Relaxed surfaces of PrCuGe2 (Cmcm)

Miller indices refer to the conventional cell with roughly a = 4.3 Å, b = 17.3 Å, c = 4.2 Å. A slab's termination, or an adsorbate's site, needn't be the most stable one. Unless it was free, the lattice is the bulk crystal's, which may come from another functional.

A (131) slab with O added as an adsorbate (8 Cu, 16 Ge, 1 O and 8 Pr atoms), relaxed in r2SCAN with the first 16 atoms held:
33
Lattice="6.021 0 0 1.4068 9.7418 0 0 0 25.0552" pbc="T T F"
Cu 5.288 4.343 6.919
Ge 6.912 8.392 6.94
Ge 1.021 2.652 7.169
Ge 3.571 2.667 7.154
Pr 2.229 5.622 7.236
Ge 5.167 6.704 7.306
Pr 3.721 9.514 7.487
Cu 5.31 0.928 7.74
Cu 2.316 3.096 9.316
Ge 3.889 7.138 9.611
Pr 5.32 4.278 9.834
Ge 0.706 1.35 9.862
Ge 4.001 1.383 9.89
Pr 6.814 8.192 10.081
Ge 2.272 5.307 10.241
Cu 3.814 9.381 10.562
Cu 5.415 1.69 11.994
Ge 0.888 5.823 12.278
Pr 2.411 2.902 12.451
Ge 1.068 0.01 12.68
Pr 3.884 6.848 12.693
Ge 5.218 9.721 12.689
Ge 5.404 3.899 12.964
Cu 6.902 7.999 13.268
Cu 2.465 0.372 14.782
Ge 3.871 4.521 14.882
Pr 5.58 1.682 15.222
Pr 0.91 5.389 15.374
Ge 2.163 8.429 15.431
Ge 5.663 8.463 15.448
Cu 3.944 6.786 15.621
Ge 2.645 2.515 15.854
O 1.003 3.217 16.347

A (131) slab with O added as an adsorbate (8 Cu, 16 Ge, 1 O and 8 Pr atoms), relaxed in r2SCAN with the first 16 atoms held:
33
Lattice="6.021 0 0 1.4068 9.7418 0 0 0 25.0552" pbc="T T F"
Cu 5.288 4.343 6.919
Ge 6.912 8.392 6.94
Ge 1.021 2.652 7.169
Ge 3.571 2.667 7.154
Pr 2.229 5.622 7.236
Ge 5.167 6.704 7.306
Pr 3.721 9.514 7.487
Cu 5.31 0.928 7.74
Cu 2.316 3.096 9.316
Ge 3.889 7.138 9.611
Pr 5.32 4.278 9.834
Ge 0.706 1.35 9.862
Ge 4.001 1.383 9.89
Pr 6.814 8.192 10.081
Ge 2.272 5.307 10.241
Cu 3.814 9.381 10.562
Cu 5.402 1.786 11.964
Ge 0.979 5.819 12.335
Pr 2.377 2.923 12.596
Ge 1.143 0.018 12.691
Ge 3.842 0.007 12.66
Pr 3.933 6.856 12.737
Ge 5.233 4.067 12.841
Cu 6.943 8.036 13.274
O 1.355 3.055 14.726
Cu 2.689 0.229 14.931
Pr 5.608 1.545 14.95
Ge 4.274 4.402 15.247
Pr 1.132 5.364 15.311
Ge 2.305 8.382 15.427
Ge 5.864 8.347 15.567
Cu 4.107 6.759 15.67
Ge 2.707 2.549 15.982

A (131) slab (8 Cu, 16 Ge and 8 Pr atoms), relaxed in r2SCAN with the first 16 atoms held:
32
Lattice="6.021 0 0 1.4068 9.7418 0 0 0 25.0552" pbc="T T F"
Cu 5.288 4.343 6.919
Ge 6.912 8.392 6.94
Ge 1.021 2.652 7.169
Ge 3.571 2.667 7.154
Pr 2.229 5.622 7.236
Ge 5.167 6.704 7.306
Pr 3.721 9.514 7.487
Cu 5.31 0.928 7.74
Cu 2.316 3.096 9.316
Ge 3.889 7.138 9.611
Pr 5.32 4.278 9.834
Ge 0.706 1.35 9.862
Ge 4.001 1.383 9.89
Pr 6.814 8.192 10.081
Ge 2.272 5.307 10.241
Cu 3.814 9.381 10.562
Cu 5.412 1.739 11.993
Ge 0.934 5.808 12.315
Pr 2.413 2.926 12.476
Ge 1.095 0.023 12.693
Pr 3.909 6.837 12.718
Ge 5.224 9.737 12.667
Ge 5.336 3.982 12.946
Cu 6.909 8.021 13.244
Cu 2.506 0.446 14.812
Pr 5.5 1.606 15.072
Ge 4.052 4.409 15.249
Pr 0.972 5.497 15.32
Ge 5.648 8.445 15.401
Ge 2.181 8.466 15.392
Ge 2.309 2.721 15.619
Cu 3.929 6.771 15.633
